Relaxed structures from a DFT study of gaseous SiMe(OH); name: hydroxo(methyl)silicon

They can include metastable forms and fragments. An ion may have rearranged or come apart. Learned potentials proposed many of the starting structures.

The neutral form of SiMe(OH) (1 C, 4 H, 1 O and 1 Si atoms, singlet), relaxed in ωB97X-D3(BJ):
7
pbc="F F F"
Si -1.085 -0.447 0.092
C 0.162 0.875 -0.418
H 0.694 1.237 0.47
H 0.914 0.439 -1.086
H -0.308 1.725 -0.919
O 0.01 -1.514 0.753
H -0.386 -2.314 1.108

The cation of SiMe(OH) (1 C, 4 H, 1 O and 1 Si atoms, charge +1, doublet), relaxed in ωB97X-D3(BJ):
7
pbc="F F F"
Si -0.92 -0.39 0.077
C 0.26 0.939 -0.443
H 0.764 1.281 0.468
H 0.987 0.464 -1.113
H -0.256 1.76 -0.94
O -0.231 -1.62 0.794
H -0.604 -2.434 1.157

The anion of SiMe(OH) (1 C, 4 H, 1 O and 1 Si atoms, charge -1, doublet), relaxed in ωB97X-D3(BJ):
7
pbc="F F F"
Si -1.16 -0.389 0.068
C 0.239 0.867 -0.421
H 0.781 1.217 0.467
H 0.968 0.401 -1.097
H -0.19 1.74 -0.927
O -0.061 -1.548 0.793
H -0.578 -2.288 1.117
